Relaxed crystal structures

ScV2Ga4 (I4/mmm), relaxed in r2SCAN:
{"group": "I4/mmm", "cell": {"a": 6.448, "c": 5.152}, "sites": [["Sc", "2a", 0, 0, 0], ["V", "4d", 0, 0.5, 0.25], ["Ga", "8h", 0.3009, 0.3009, 0]]}

Y2ScGa6 (P6/mmm), relaxed in r2SCAN:
{"group": "P6/mmm", "cell": {"a": 7.185, "c": 4.046}, "sites": [["Sc", "1a", 0, 0, 0], ["Y", "2c", "1/3", "2/3", 0], ["Ga", "6k", 0.3311, 0, 0.5]]}

ScCu4Ga (Cmmm), relaxed in r2SCAN:
{"group": "Cmmm", "cell": {"a": 4.884, "b": 8.45, "c": 4.097}, "sites": [["Sc", "2a", 0, 0, 0], ["Cu", "4i", 0, 0.3305, 0], ["Cu", "4f", 0.25, 0.25, 0.5], ["Ga", "2c", 0.5, 0, 0.5]]}

ScCu2Ga3 (P6/mmm), relaxed in r2SCAN:
{"group": "P6/mmm", "cell": {"a": 5.145, "c": 4.009}, "sites": [["Sc", "1a", 0, 0, 0], ["Cu", "2c", "1/3", "2/3", 0], ["Ga", "3g", 0.5, 0, 0.5]]}

ScCu2Zn2Ga (Cmmm), relaxed in r2SCAN:
{"group": "Cmmm", "cell": {"a": 5.019, "b": 8.716, "c": 4.067}, "sites": [["Sc", "2a", 0, 0, 0], ["Cu", "4i", 0, 0.3334, 0], ["Zn", "4f", 0.25, 0.25, 0.5], ["Ga", "2c", 0.5, 0, 0.5]]}

Y2ScMg2Ga (P4/mmm), relaxed in r2SCAN:
{"group": "P4/mmm", "cell": {"a": 3.638, "c": 11.076}, "sites": [["Ga", "1c", 0.5, 0.5, 0], ["Y", "2g", 0, 0, 0.156], ["Mg", "2h", 0.5, 0.5, 0.3449], ["Sc", "1b", 0, 0, 0.5]]}

Y2ScMg2Ga (P4/mmm), relaxed in PBEsol:
{"group": "P4/mmm", "cell": {"a": 3.601, "c": 10.924}, "sites": [["Ga", "1c", 0.5, 0.5, 0], ["Y", "2g", 0, 0, 0.1563], ["Mg", "2h", 0.5, 0.5, 0.3439], ["Sc", "1b", 0, 0, 0.5]]}

Th2ScGa6 (P6/mmm), relaxed in r2SCAN:
{"group": "P6/mmm", "cell": {"a": 7.277, "c": 4.165}, "sites": [["Sc", "1a", 0, 0, 0], ["Th", "2c", "1/3", "2/3", 0], ["Ga", "6k", 0.3296, 0, 0.5]]}

YThScGa6 (P-6m2), relaxed in r2SCAN:
{"group": "P-6m2", "cell": {"a": 7.236, "c": 4.115}, "sites": [["Sc", "1a", 0, 0, 0], ["Y", "1c", "1/3", "2/3", 0], ["Th", "1e", "2/3", "1/3", 0], ["Ga", "6m", 0.3297, 0.9985, 0.5]]}
